Relaxed surfaces of ZrHfC (F-43m)

Miller indices refer to the conventional cell with roughly a = 9.3 Å. A slab's termination, or an adsorbate's site, needn't be the most stable one. Unless it was free, the lattice is the bulk crystal's, which may come from another functional.

A (100) slab (12 C, 12 Hf and 12 Zr atoms), relaxed in r2SCAN:
36
Lattice="6.6026 0 0 0 6.6026 0 0 0 26.7851" pbc="T T F"
C 1.661 0 7.532
C 4.942 0 7.532
Zr 0 1.523 7.667
Hf 3.301 1.549 7.682
Zr 0 5.08 7.667
Hf 3.301 5.054 7.682
Hf 1.712 0 9.859
Hf 4.891 0 9.859
C 3.301 1.617 9.889
Zr 1.736 3.301 9.924
Zr 4.867 3.301 9.924
C 3.301 4.986 9.889
Zr 3.301 1.734 12.168
C 1.629 3.301 12.233
C 4.973 3.301 12.233
Zr 3.301 4.869 12.168
Hf 0 1.743 12.288
Hf 0 4.86 12.288
Hf 1.559 3.301 14.497
Hf 5.044 3.301 14.497
Zr 1.568 0 14.617
Zr 5.035 0 14.617
C 0 1.672 14.553
C 0 4.931 14.553
C 1.685 0 16.896
C 4.918 0 16.896
Zr 0 1.565 16.862
Hf 3.301 1.59 16.926
Zr 0 5.037 16.862
Hf 3.301 5.013 16.926
Hf 1.753 0 19.103
Hf 4.85 0 19.103
Zr 1.779 3.301 19.119
Zr 4.824 3.301 19.119
C 3.301 1.64 19.253
C 3.301 4.962 19.253

A (100) slab (12 C, 12 Hf and 12 Zr atoms), relaxed in r2SCAN:
36
Lattice="6.6026 0 0 0 6.6026 0 0 0 26.7906" pbc="T T F"
C 3.301 1.609 7.51
C 3.301 4.994 7.51
Hf 1.785 0 7.708
Hf 4.818 0 7.708
Zr 1.752 3.301 7.665
Zr 4.851 3.301 7.665
Hf 0 1.743 9.933
Zr 3.301 1.72 9.876
C 1.635 3.301 9.919
C 4.968 3.301 9.919
Hf 0 4.859 9.933
Zr 3.301 4.883 9.876
C 0 1.676 12.205
Hf 1.564 3.301 12.166
Hf 5.039 3.301 12.166
C 0 4.926 12.205
Zr 1.562 0 12.287
Zr 5.041 0 12.287
Zr 0 1.562 14.504
Zr 0 5.041 14.504
C 1.676 0 14.586
C 4.926 0 14.586
Hf 3.301 1.564 14.625
Hf 3.301 5.039 14.625
Hf 1.743 0 16.857
Hf 4.859 0 16.857
C 3.301 1.635 16.872
Zr 1.72 3.301 16.915
Zr 4.883 3.301 16.915
C 3.301 4.968 16.872
Hf 0 1.785 19.083
Zr 3.301 1.752 19.126
Hf 0 4.818 19.083
Zr 3.301 4.851 19.126
C 1.609 3.301 19.28
C 4.994 3.301 19.28

A (111) slab (8 C, 8 Hf and 8 Zr atoms), relaxed in r2SCAN with the first 12 atoms held:
24
Lattice="6.6026 0 0 -3.3013 5.718 0 0 0 24.3731" pbc="T T F"
Zr 0 0 10.065
Hf -1.567 2.907 10.129
Hf 1.567 2.907 10.129
Hf 0 5.621 10.129
C 0 3.812 11.482
Zr 0 1.998 12.891
Zr -1.571 4.719 12.891
Zr 1.571 4.719 12.891
Hf 3.301 1.906 12.961
C 3.301 0.027 14.216
C 1.674 2.846 14.216
C 4.929 2.846 14.216
Zr 1.559 0.9 7.515
Zr 5.043 0.9 7.515
Zr 3.301 3.917 7.515
Hf 0 3.812 7.596
C 0 1.929 8.825
C -1.631 4.753 8.825
C 1.631 4.753 8.825
Hf 1.734 1.001 15.532
Hf 4.868 1.001 15.532
Hf 3.301 3.715 15.532
Zr 0 3.812 15.477
C 3.301 1.906 16.602

A (311) slab (16 C, 16 Hf and 16 Zr atoms), relaxed in r2SCAN with the first 17 atoms held:
48
Lattice="6.6026 0 0 -3.3013 10.9491 0 0 0 26.9576" pbc="T T F"
Zr 3.301 5.924 11.655
Zr 1.571 0.474 11.791
Zr 5.032 0.474 11.791
Hf 0 5.871 11.758
C 0 2.019 12.439
Hf 1.567 3.509 13.094
Hf 5.036 3.509 13.094
Zr 3.301 9.055 13.131
Hf 0 9.009 13.237
C 0 4.963 13.827
C -1.627 10.444 13.866
C 1.627 10.444 13.866
Zr 0 0.947 14.47
Hf 3.301 0.894 14.573
Zr -1.571 6.446 14.607
Zr 1.571 6.446 14.607
C 0 7.991 15.254
Hf 3.301 8.065 7.718
Zr 0 7.989 7.792
C -1.663 9.484 8.249
C 1.663 9.484 8.249
Zr 0 10.816 8.938
Zr 1.765 5.468 8.974
Zr 4.838 5.468 8.974
Hf 3.301 10.833 9.028
C 3.301 6.996 9.657
Zr 3.301 3.076 10.318
Hf -1.713 8.474 10.339
Hf 1.713 8.474 10.339
Hf 0 3.011 10.442
C 1.627 4.464 11.023
C 4.975 4.464 11.023
C 3.301 9.935 11.041
Hf 3.301 3.952 15.93
Hf -1.571 9.501 15.903
Hf 1.571 9.501 15.903
Zr 0 4.044 15.951
C 1.674 5.456 16.653
C 4.929 5.456 16.653
C 0 10.89 16.708
Zr 1.772 1.468 17.285
Zr 4.831 1.468 17.285
Zr 0 6.897 17.289
Hf 3.301 6.808 17.396
C 3.301 2.914 18.026
Hf 1.775 4.415 18.615
Hf 4.828 4.415 18.615
C 3.301 5.713 19.194

A (211) slab (24 C, 24 Hf and 24 Zr atoms), relaxed in r2SCAN with the first 30 atoms held:
72
Lattice="6.6026 0 0 0 16.173 0 0 0 28.3153" pbc="T T F"
Hf 1.567 3.404 12.217
Hf 5.036 3.404 12.217
Zr 1.731 11.423 12.311
Zr 4.872 11.423 12.311
C 1.674 15.49 12.278
C 4.929 15.49 12.278
Zr 0 0.641 13.126
Hf 3.301 0.571 13.218
C 0 4.708 13.191
Zr 3.301 8.858 13.218
C 3.301 12.832 13.218
Hf 0 8.795 13.315
Hf 1.735 14.186 14.123
Hf 4.868 14.186 14.123
Zr 1.571 6.032 14.217
Zr 5.032 6.032 14.217
C 1.627 10.099 14.184
C 4.975 10.099 14.184
Zr 3.301 11.423 15.032
Zr 0 3.467 15.124
C 0 7.441 15.124
Hf 0 11.353 15.124
C 3.301 15.49 15.097
Hf 3.301 3.404 15.221
Hf 1.567 8.795 16.029
Hf 5.036 8.795 16.029
Zr 1.731 0.641 16.123
Zr 4.872 0.641 16.123
C 1.674 4.708 16.09
C 4.929 4.708 16.09
Hf 3.301 8.801 7.731
Zr 0 8.725 7.786
Zr 1.761 6.037 8.524
Zr 4.842 6.037 8.524
C 1.663 10.117 8.495
C 4.94 10.117 8.495
Zr 3.301 3.459 9.427
Zr 0 11.315 9.396
Hf 0 3.403 9.528
C 3.301 7.42 9.462
Hf 3.301 11.313 9.488
Zr 1.55 0.63 10.417
Zr 5.053 0.63 10.417
C 1.629 4.697 10.367
C 4.974 4.697 10.367
Hf 1.714 8.761 10.378
Hf 4.889 8.761 10.378
Zr 3.301 6.003 11.243
C 0 2.043 11.313
Hf 0 5.957 11.306
C 3.301 10.085 11.315
Zr 0 14.245 11.318
Hf 3.301 14.16 11.426
Zr 0 6.046 16.957
Hf 3.301 5.967 17.05
Hf 0 14.116 16.992
Zr 3.301 14.208 17.027
C 3.301 2.031 17.061
C 0 10.031 17.061
Hf 1.733 3.403 17.947
Hf 4.87 3.403 17.947
Zr 1.53 11.431 17.898
Zr 5.073 11.431 17.898
C 1.628 15.473 17.964
C 4.974 15.473 17.964
C 3.301 4.608 18.654
Hf 0 0.499 18.929
Zr 3.301 0.598 18.851
C 0 12.728 18.876
Hf 1.525 14.104 19.715
Hf 5.078 14.104 19.715
C 0 15.286 20.51
